Relaxed structures: amorphous Zr0.9Be0.1O1.9 on 4H-SiC

The learned potential PET-MAD made the insulator by melting and quenching. DFT then relaxed each cell, the stacks only partly.

A periodic stack with two interfaces, and hydrogen caps where the channel is cut (Be3C120H24O73Si120Zr29), relaxed in r2SCAN:
369
Lattice="9.2284 5.328 0 -9.2284 5.328 0 0 0 43.4119" pbc="T T T"
Si -0.003 0.003 0.004
Si -4.594 2.662 0.119
Si -1.525 2.655 0.052
C 0.019 1.784 0.606
C 3.063 1.798 0.594
C -1.539 4.444 0.619
C 4.592 4.424 0.553
C 7.678 4.441 0.628
C -7.68 4.47 0.642
C 1.531 4.468 0.626
C -3.073 7.073 0.588
C 0.014 7.131 0.581
C 3.07 7.122 0.625
C -4.625 4.44 0.655
C 6.162 7.082 0.656
Si 0.009 1.777 2.503
Si 3.072 1.782 2.497
Si -7.686 4.445 2.516
Si -4.617 4.442 2.529
Si -1.538 4.443 2.51
Si 1.538 4.442 2.506
Si 4.607 4.432 2.488
Si 7.687 4.44 2.51
Si -3.076 7.094 2.497
Si 0.004 7.11 2.496
Si 3.069 7.106 2.521
Si 6.157 7.094 2.533
C -1.538 0.888 3.142
C 1.538 0.888 3.142
C -6.152 3.552 3.142
C -3.076 3.552 3.142
C 0 3.552 3.142
C 3.076 3.552 3.142
C 6.152 3.552 3.142
C -4.614 6.216 3.142
C -1.538 6.216 3.142
C 1.538 6.216 3.142
C 4.614 6.216 3.142
C 0 8.88 3.142
Si -1.538 0.888 5.036
Si 1.538 0.888 5.036
Si -6.152 3.552 5.036
Si -3.076 3.552 5.036
Si 0 3.552 5.036
Si 3.076 3.552 5.036
Si 6.152 3.552 5.036
Si -4.614 6.216 5.036
Si -1.538 6.216 5.036
Si 1.538 6.216 5.036
Si 4.614 6.216 5.036
Si 0 8.88 5.036
C -3.076 1.776 5.666
C 0 1.776 5.666
C 3.076 1.776 5.666
C -7.69 4.44 5.666
C -4.614 4.44 5.666
C -1.538 4.44 5.666
C 1.538 4.44 5.666
C 4.614 4.44 5.666
C 7.69 4.44 5.666
C -3.076 7.104 5.666
C 0 7.104 5.666
C 3.076 7.104 5.666
Si -3.076 1.776 7.554
Si 0 1.776 7.554
Si 3.076 1.776 7.554
Si -7.69 4.44 7.554
Si -4.614 4.44 7.554
Si -1.538 4.44 7.554
Si 1.538 4.44 7.554
Si 4.614 4.44 7.554
Si 7.69 4.44 7.554
Si -3.076 7.104 7.554
Si 0 7.104 7.554
Si 3.076 7.104 7.554
C 0 0 8.178
C -4.614 2.664 8.178
C -1.538 2.664 8.178
C 1.538 2.664 8.178
C 4.614 2.664 8.178
C -6.152 5.328 8.178
C -3.076 5.328 8.178
C 0 5.328 8.178
C 3.076 5.328 8.178
C 6.152 5.328 8.178
C -1.538 7.992 8.178
C 1.538 7.992 8.178
Si 0 0 10.071
Si -4.614 2.664 10.071
Si -1.538 2.664 10.071
Si 1.538 2.664 10.071
Si 4.614 2.664 10.071
Si -6.152 5.328 10.071
Si -3.076 5.328 10.071
Si 0 5.328 10.071
Si 3.076 5.328 10.071
Si 6.152 5.328 10.071
Si -1.538 7.992 10.071
Si 1.538 7.992 10.071
C -3.076 1.776 10.702
C 0 1.776 10.702
C 3.076 1.776 10.702
C -7.69 4.44 10.702
C -4.614 4.44 10.702
C -1.538 4.44 10.702
C 1.538 4.44 10.702
C 4.614 4.44 10.702
C 7.69 4.44 10.702
C -3.076 7.104 10.702
C 0 7.104 10.702
C 3.076 7.104 10.702
H -3.076 1.776 11.772
H 0 1.776 11.772
H 3.076 1.776 11.772
H -7.69 4.44 11.772
H -4.614 4.44 11.772
H -1.538 4.44 11.772
H 1.538 4.44 11.772
H 4.614 4.44 11.772
H 7.69 4.44 11.772
H -3.076 7.104 11.772
H 0 7.104 11.772
H 3.076 7.104 11.772
H -3.076 1.776 15.632
H 0 1.776 15.632
H 3.076 1.776 15.632
H -7.69 4.44 15.632
H -4.614 4.44 15.632
H -1.538 4.44 15.632
H 1.538 4.44 15.632
H 4.614 4.44 15.632
H 7.69 4.44 15.632
H -3.076 7.104 15.632
H 0 7.104 15.632
H 3.076 7.104 15.632
C -3.076 1.776 16.702
C 0 1.776 16.702
C 3.076 1.776 16.702
C -7.69 4.44 16.702
C -4.614 4.44 16.702
C -1.538 4.44 16.702
C 1.538 4.44 16.702
C 4.614 4.44 16.702
C 7.69 4.44 16.702
C -3.076 7.104 16.702
C 0 7.104 16.702
C 3.076 7.104 16.702
Si 0 0 17.333
Si -4.614 2.664 17.333
Si -1.538 2.664 17.333
Si 1.538 2.664 17.333
Si 4.614 2.664 17.333
Si -6.152 5.328 17.333
Si -3.076 5.328 17.333
Si 0 5.328 17.333
Si 3.076 5.328 17.333
Si 6.152 5.328 17.333
Si -1.538 7.992 17.333
Si 1.538 7.992 17.333
C 0 0 19.227
C -4.614 2.664 19.227
C -1.538 2.664 19.227
C 1.538 2.664 19.227
C 4.614 2.664 19.227
C -6.152 5.328 19.227
C -3.076 5.328 19.227
C 0 5.328 19.227
C 3.076 5.328 19.227
C 6.152 5.328 19.227
C -1.538 7.992 19.227
C 1.538 7.992 19.227
Si -3.076 1.776 19.85
Si 0 1.776 19.85
Si 3.076 1.776 19.85
Si -7.69 4.44 19.85
Si -4.614 4.44 19.85
Si -1.538 4.44 19.85
Si 1.538 4.44 19.85
Si 4.614 4.44 19.85
Si 7.69 4.44 19.85
Si -3.076 7.104 19.85
Si 0 7.104 19.85
Si 3.076 7.104 19.85
C -3.076 1.776 21.738
C 0 1.776 21.738
C 3.076 1.776 21.738
C -7.69 4.44 21.738
C -4.614 4.44 21.738
C -1.538 4.44 21.738
C 1.538 4.44 21.738
C 4.614 4.44 21.738
C 7.69 4.44 21.738
C -3.076 7.104 21.738
C 0 7.104 21.738
C 3.076 7.104 21.738
Si -1.538 0.888 22.369
Si 1.538 0.888 22.369
Si -6.152 3.552 22.369
Si -3.076 3.552 22.369
Si 0 3.552 22.369
Si 3.076 3.552 22.369
Si 6.152 3.552 22.369
Si -4.614 6.216 22.369
Si -1.538 6.216 22.369
Si 1.538 6.216 22.369
Si 4.614 6.216 22.369
Si 0 8.88 22.369
C -1.538 0.888 24.262
C 1.538 0.888 24.262
C -6.152 3.552 24.262
C -3.076 3.552 24.262
C 0 3.552 24.262
C 3.076 3.552 24.262
C 6.152 3.552 24.262
C -4.614 6.216 24.262
C -1.538 6.216 24.262
C 1.538 6.216 24.262
C 4.614 6.216 24.262
C 0 8.88 24.262
Si 0.004 1.767 24.915
Si 3.078 1.778 24.902
Si -7.696 4.443 24.902
Si -4.62 4.436 24.893
Si -1.537 4.437 24.871
Si 1.543 4.439 24.889
Si 4.621 4.432 24.899
Si 7.686 4.439 24.905
Si -3.078 7.102 24.892
Si -0.002 7.108 24.883
Si 3.085 7.103 24.88
Si 6.147 7.099 24.911
C -1.533 4.428 26.737
C 0.011 1.754 26.834
C 3.081 1.782 26.798
C -4.633 4.437 26.79
C 1.555 4.449 26.784
C 4.635 4.414 26.795
C 7.671 4.431 26.797
C -3.075 7.085 26.788
C -0.002 7.112 26.768
C 3.097 7.099 26.761
C 6.141 7.096 26.822
C 1.525 9.767 26.792
Si -3.071 5.297 27.347
Si -0.012 5.333 27.349
Si -4.63 2.672 27.435
Si -1.529 2.659 27.391
Si 1.545 2.671 27.421
Si -6.177 5.337 27.415
Si 3.126 5.334 27.363
Si -1.541 7.982 27.392
Si 1.555 7.982 27.361
Si 6.15 5.314 27.472
Si -4.6 7.968 27.455
Si -0.029 10.614 27.486
O -1.591 2.731 29.008
O -3.046 5.212 28.999
O 0.016 5.329 28.978
O 3.251 5.358 29.032
O 1.68 7.928 28.971
O -4.67 2.766 29.126
O 1.64 2.791 29.077
O 6.069 5.265 29.128
O -6.245 5.414 29.056
O -4.542 7.913 29.122
O -1.597 7.932 29.053
O -0.174 10.458 29.103
Zr 1.534 4.791 30.117
Zr -2.949 3.369 30.276
Zr -2.844 6.769 30.422
Zr -6.447 6.853 30.484
Zr 4.726 4.609 30.554
Zr 2.745 8.272 30.595
Zr -0.912 9.268 30.599
O 3.056 3.587 31.074
O 0.917 8.99 31.241
O -3.022 8.807 31.276
O 2.078 6.492 31.374
O -4.649 6.667 31.45
O -2.74 4.971 31.488
O -1.274 7.269 31.635
O 1.095 1.323 31.691
O -1.875 2.316 31.721
O 0.496 4.469 31.741
O -6.275 4.764 31.654
O -4.48 2.982 31.815
O 4.979 5.661 32.327
Zr -0.065 2.752 32.681
Zr -4.495 4.979 32.723
O -1 9.801 32.686
Zr -7.995 4.843 32.993
Zr 0.888 6.129 33.184
Zr -3.182 1.885 33.312
Zr -2.404 8.301 33.353
Be 4.285 5.093 33.724
O 1.377 8.224 33.734
O 4.722 3.54 33.904
O -0.331 4.522 33.922
O -3.363 6.426 33.86
O 2.712 5.423 34.005
O -6.039 5.618 34.015
O -1.27 1.808 34.143
O 1.33 2.238 34.136
O -3.349 3.795 34.135
O -0.886 7.016 34.142
Zr 3.547 2.12 34.779
Zr -1.945 5.186 34.827
O 5.167 6.144 34.903
O -8.745 5.069 34.998
Be 2.447 5.875 35.438
Zr 0.143 8.427 35.455
O -1.98 8.777 35.464
O 0.967 6.31 35.587
Zr 0.141 1.731 35.71
O -1.051 3.411 36.282
O 2.239 2.611 36.393
O -4.462 7.212 36.375
O -2.205 5.808 36.759
O 3.096 6.031 36.842
Zr 5.205 6.025 36.954
O 1.79 8.561 36.963
O 7.226 6.183 37.102
Zr -2.597 7.931 37.245
O 5.104 4.163 37.361
O -0.539 7.69 37.384
O 0.629 0.746 37.554
Zr 1.18 6.57 37.645
Zr 3.54 2.781 37.927
Zr -1.507 4.269 37.981
Zr -7.135 4.672 38.316
O 0.22 4.918 38.624
Zr 8.284 5.845 38.765
O -6.057 6.341 38.846
O 7.188 4.157 38.963
O -1.408 2.5 39.193
O -3.119 4.618 39.243
O -3.732 7.464 39.156
O 2.884 3.993 39.286
O 5.046 6.98 39.271
O 1.808 6.608 39.53
O -5.748 3.892 39.613
O 0.632 9.742 39.553
Zr -4.664 5.851 40.355
Zr 3.364 7.332 40.432
Zr -2.944 3.034 40.507
Zr 1.415 4.572 40.535
Zr -2.986 8.852 40.641
Be 0.808 9.461 41.081
O 1.54 2.947 41.722
O -3.224 5.055 41.734
O 6.089 5.204 41.735
O 2.931 5.553 41.728
O -4.487 7.771 41.688
O -1.61 8.04 41.75
O 1.661 8.273 41.737
O -1.595 2.627 41.842
O 0.016 5.344 41.76
O -6.014 5.445 41.779
O 0.03 10.534 41.808
O 4.718 7.922 41.872
Si 1.532 2.71 43.35
Si -3.09 5.272 43.388
Si -0.012 5.346 43.386
Si 6.147 5.316 43.393
Si -6.147 5.353 43.406
Si 3.048 5.359 43.396
Si -4.617 7.943 43.364
Si -1.538 7.994 43.407
Si 1.555 8.055 43.392

A periodic stack with two interfaces, and hydrogen caps where the channel is cut (Be3C120H24O73Si120Zr29), relaxed in r2SCAN:
369
Lattice="9.2284 5.328 0 -9.2284 5.328 0 0 0 43.5677" pbc="T T T"
Si -6.179 5.316 -0.003
Si -3.074 5.273 0.034
Si -0.052 5.346 0.022
Si 3.036 5.31 0.033
Si -1.564 2.605 0.053
Si 4.589 7.983 0.098
C -0.008 1.756 0.617
C 3.029 1.772 0.603
C -1.542 4.399 0.643
C 1.492 4.449 0.625
C 4.586 4.431 0.617
C 7.634 4.426 0.58
C -3.124 7.071 0.597
C -0.065 7.122 0.585
C 3.037 7.094 0.626
C 1.506 9.747 0.578
C -4.635 4.433 0.657
C 6.123 7.086 0.66
Si 0.004 1.772 2.51
Si 3.067 1.775 2.502
Si -4.617 4.442 2.53
Si -1.535 4.431 2.528
Si 1.53 4.441 2.515
Si 4.614 4.439 2.509
Si 7.678 4.434 2.488
Si -3.083 7.099 2.498
Si -0.014 7.112 2.493
Si 3.066 7.102 2.518
Si 6.15 7.096 2.534
Si 1.531 9.762 2.492
C -1.538 0.888 3.142
C 1.538 0.888 3.142
C -6.152 3.552 3.142
C -3.076 3.552 3.142
C 0 3.552 3.142
C 3.076 3.552 3.142
C 6.152 3.552 3.142
C -4.614 6.216 3.142
C -1.538 6.216 3.142
C 1.538 6.216 3.142
C 4.614 6.216 3.142
C 0 8.88 3.142
Si -1.538 0.888 5.036
Si 1.538 0.888 5.036
Si -6.152 3.552 5.036
Si -3.076 3.552 5.036
Si 0 3.552 5.036
Si 3.076 3.552 5.036
Si 6.152 3.552 5.036
Si -4.614 6.216 5.036
Si -1.538 6.216 5.036
Si 1.538 6.216 5.036
Si 4.614 6.216 5.036
Si 0 8.88 5.036
C -3.076 1.776 5.666
C 0 1.776 5.666
C 3.076 1.776 5.666
C -7.69 4.44 5.666
C -4.614 4.44 5.666
C -1.538 4.44 5.666
C 1.538 4.44 5.666
C 4.614 4.44 5.666
C 7.69 4.44 5.666
C -3.076 7.104 5.666
C 0 7.104 5.666
C 3.076 7.104 5.666
Si -3.076 1.776 7.554
Si 0 1.776 7.554
Si 3.076 1.776 7.554
Si -7.69 4.44 7.554
Si -4.614 4.44 7.554
Si -1.538 4.44 7.554
Si 1.538 4.44 7.554
Si 4.614 4.44 7.554
Si 7.69 4.44 7.554
Si -3.076 7.104 7.554
Si 0 7.104 7.554
Si 3.076 7.104 7.554
C 0 0 8.178
C -4.614 2.664 8.178
C -1.538 2.664 8.178
C 1.538 2.664 8.178
C 4.614 2.664 8.178
C -6.152 5.328 8.178
C -3.076 5.328 8.178
C 0 5.328 8.178
C 3.076 5.328 8.178
C 6.152 5.328 8.178
C -1.538 7.992 8.178
C 1.538 7.992 8.178
Si 0 0 10.071
Si -4.614 2.664 10.071
Si -1.538 2.664 10.071
Si 1.538 2.664 10.071
Si 4.614 2.664 10.071
Si -6.152 5.328 10.071
Si -3.076 5.328 10.071
Si 0 5.328 10.071
Si 3.076 5.328 10.071
Si 6.152 5.328 10.071
Si -1.538 7.992 10.071
Si 1.538 7.992 10.071
C -3.076 1.776 10.702
C 0 1.776 10.702
C 3.076 1.776 10.702
C -7.69 4.44 10.702
C -4.614 4.44 10.702
C -1.538 4.44 10.702
C 1.538 4.44 10.702
C 4.614 4.44 10.702
C 7.69 4.44 10.702
C -3.076 7.104 10.702
C 0 7.104 10.702
C 3.076 7.104 10.702
H -3.076 1.776 11.772
H 0 1.776 11.772
H 3.076 1.776 11.772
H -7.69 4.44 11.772
H -4.614 4.44 11.772
H -1.538 4.44 11.772
H 1.538 4.44 11.772
H 4.614 4.44 11.772
H 7.69 4.44 11.772
H -3.076 7.104 11.772
H 0 7.104 11.772
H 3.076 7.104 11.772
H -3.076 1.776 15.632
H 0 1.776 15.632
H 3.076 1.776 15.632
H -7.69 4.44 15.632
H -4.614 4.44 15.632
H -1.538 4.44 15.632
H 1.538 4.44 15.632
H 4.614 4.44 15.632
H 7.69 4.44 15.632
H -3.076 7.104 15.632
H 0 7.104 15.632
H 3.076 7.104 15.632
C -3.076 1.776 16.702
C 0 1.776 16.702
C 3.076 1.776 16.702
C -7.69 4.44 16.702
C -4.614 4.44 16.702
C -1.538 4.44 16.702
C 1.538 4.44 16.702
C 4.614 4.44 16.702
C 7.69 4.44 16.702
C -3.076 7.104 16.702
C 0 7.104 16.702
C 3.076 7.104 16.702
Si 0 0 17.333
Si -4.614 2.664 17.333
Si -1.538 2.664 17.333
Si 1.538 2.664 17.333
Si 4.614 2.664 17.333
Si -6.152 5.328 17.333
Si -3.076 5.328 17.333
Si 0 5.328 17.333
Si 3.076 5.328 17.333
Si 6.152 5.328 17.333
Si -1.538 7.992 17.333
Si 1.538 7.992 17.333
C 0 0 19.227
C -4.614 2.664 19.227
C -1.538 2.664 19.227
C 1.538 2.664 19.227
C 4.614 2.664 19.227
C -6.152 5.328 19.227
C -3.076 5.328 19.227
C 0 5.328 19.227
C 3.076 5.328 19.227
C 6.152 5.328 19.227
C -1.538 7.992 19.227
C 1.538 7.992 19.227
Si -3.076 1.776 19.85
Si 0 1.776 19.85
Si 3.076 1.776 19.85
Si -7.69 4.44 19.85
Si -4.614 4.44 19.85
Si -1.538 4.44 19.85
Si 1.538 4.44 19.85
Si 4.614 4.44 19.85
Si 7.69 4.44 19.85
Si -3.076 7.104 19.85
Si 0 7.104 19.85
Si 3.076 7.104 19.85
C -3.076 1.776 21.738
C 0 1.776 21.738
C 3.076 1.776 21.738
C -7.69 4.44 21.738
C -4.614 4.44 21.738
C -1.538 4.44 21.738
C 1.538 4.44 21.738
C 4.614 4.44 21.738
C 7.69 4.44 21.738
C -3.076 7.104 21.738
C 0 7.104 21.738
C 3.076 7.104 21.738
Si -1.538 0.888 22.369
Si 1.538 0.888 22.369
Si -6.152 3.552 22.369
Si -3.076 3.552 22.369
Si 0 3.552 22.369
Si 3.076 3.552 22.369
Si 6.152 3.552 22.369
Si -4.614 6.216 22.369
Si -1.538 6.216 22.369
Si 1.538 6.216 22.369
Si 4.614 6.216 22.369
Si 0 8.88 22.369
C -1.538 0.888 24.262
C 1.538 0.888 24.262
C -6.152 3.552 24.262
C -3.076 3.552 24.262
C 0 3.552 24.262
C 3.076 3.552 24.262
C 6.152 3.552 24.262
C -4.614 6.216 24.262
C -1.538 6.216 24.262
C 1.538 6.216 24.262
C 4.614 6.216 24.262
C 0 8.88 24.262
Si -3.071 1.773 24.898
Si 0.006 1.777 24.888
Si -7.678 4.443 24.904
Si -4.613 4.438 24.887
Si -1.531 4.445 24.893
Si 1.547 4.45 24.919
Si 4.621 4.443 24.902
Si -6.149 7.102 24.904
Si -3.071 7.102 24.869
Si 0.004 7.105 24.885
Si 3.081 7.105 24.904
Si -1.537 9.766 24.884
C -3.05 7.102 26.73
C -3.04 1.773 26.798
C 0.032 1.786 26.771
C -4.588 4.44 26.77
C 4.656 4.449 26.795
C -7.643 4.456 26.809
C -1.504 4.46 26.79
C -6.129 7.111 26.8
C 0.031 7.123 26.768
C 3.106 7.119 26.8
C -1.506 9.762 26.772
C 1.578 4.474 26.852
Si -4.577 2.679 27.401
Si -1.494 2.674 27.393
Si 1.567 2.677 27.407
Si -9.192 5.335 27.369
Si -3.068 5.34 27.356
Si 6.21 5.316 27.416
Si 0.029 5.375 27.433
Si -4.576 7.993 27.388
Si -1.518 7.98 27.361
Si 1.569 8.007 27.409
Si -6.095 5.338 27.459
Si 3.153 5.355 27.475
O 1.537 2.702 29.038
O -1.449 2.759 29.032
O -3.088 5.355 29.022
O -4.405 7.919 28.993
O -1.599 7.898 29.027
O 1.472 7.965 29.047
O -0.024 10.641 28.993
O -4.507 2.642 29.059
O -5.915 5.312 29.083
O 6.304 5.329 29.106
O -0.086 5.518 29.102
O 3.403 5.473 29.101
Be -3.049 7.654 29.625
Zr -1.608 4.394 30.19
Zr 4.809 6.396 30.206
Zr 0.231 7.373 30.443
Zr 8.074 5.313 30.574
Zr -4.736 5.561 30.67
Zr 1.47 2.631 30.959
O -3.291 7.091 31.024
O -3.19 4.132 31.4
O 6.721 6.586 31.367
O -0.972 8.787 31.376
O -6.205 6.795 31.524
O 0.417 0.804 31.612
O -0.863 5.96 31.555
O -0.493 3.36 31.659
O 1.896 4.397 31.724
O -5.983 4.309 31.944
O 4.213 6.761 32.085
O 1.327 7.376 32.247
Zr -2.22 7.351 32.739
Zr -2.212 2.667 32.918
Zr -7.327 5.605 32.937
Zr 0.524 5.06 32.951
Zr 3.539 8.139 33.23
O -3.711 6.252 33.404
Be 0.735 7.87 33.679
O -2.558 8.983 33.767
O 1.807 2.003 33.867
O -0.452 6.833 34.005
O 0.523 9.535 34.019
O -1.736 1.199 34.125
O -3.868 3.377 34.057
O -0.876 3.922 34.065
O -6.148 4.762 34.581
O 1.91 4.846 34.592
O 2.144 7.603 34.737
Zr 7.741 4.759 34.983
Zr -4.107 5.383 35.085
Zr 2.478 3.068 35.415
Be -0.851 6.755 35.635
O -2.172 5.724 35.749
O -5.121 7.122 35.852
Zr 1.628 9.493 36
Zr -0.855 4.12 36.066
O -0.798 8.245 36.119
Zr 2.257 6.285 36.387
O 0.796 2.825 36.525
O 0.262 5.79 36.504
O -0.021 10.623 36.556
O 6.682 4.8 36.764
O 3.248 4.432 36.881
O -2.097 2.954 37.002
O 4.303 6.767 36.992
O -4.433 4.77 37.163
O -6.927 5.666 37.311
O 1.748 8.053 37.304
Zr 5.05 4.876 37.882
Zr -5.145 6.596 37.925
Zr -3.857 2.937 37.956
Zr -0.988 9.009 38.004
Zr 0.7 1.38 38.075
O -3.812 8.118 38.137
O 2.402 2.294 38.965
O 0.008 10.414 39.125
O 5.758 6.517 39.215
O -0.655 7.419 39.195
O -0.631 2.186 39.547
O -2.827 4.006 39.545
O 6.895 4.284 39.491
O -5.271 3.072 39.572
O 2.473 6.108 39.601
O 0.512 4.592 39.707
O 4.307 4.352 39.849
O -4.35 6.294 39.803
Zr 2.332 3.838 40.355
Zr 0.697 6.671 40.409
Zr -3.431 8.111 40.414
Zr 7.794 5.872 40.537
Zr -1.201 3.911 40.615
Zr 4.226 6.507 40.6
Zr -4.598 4.522 40.8
O -1.887 7.962 41.827
O 4.49 2.72 41.925
O 1.492 2.858 41.893
O -6.046 5.239 41.948
O 9.049 5.325 41.927
O -0.182 5.407 41.925
O 6.031 5.479 41.857
O 1.435 7.822 41.874
O -1.581 2.455 41.964
O -2.954 5.03 41.966
O 2.999 5.311 41.951
O 4.603 7.988 42.012
Si 1.503 2.68 43.532
Si 6.1 5.337 43.525
Si -1.638 7.983 43.463
Si 1.492 7.968 43.514
Si 4.56 2.651 43.559
Si 9.186 5.305 43.551
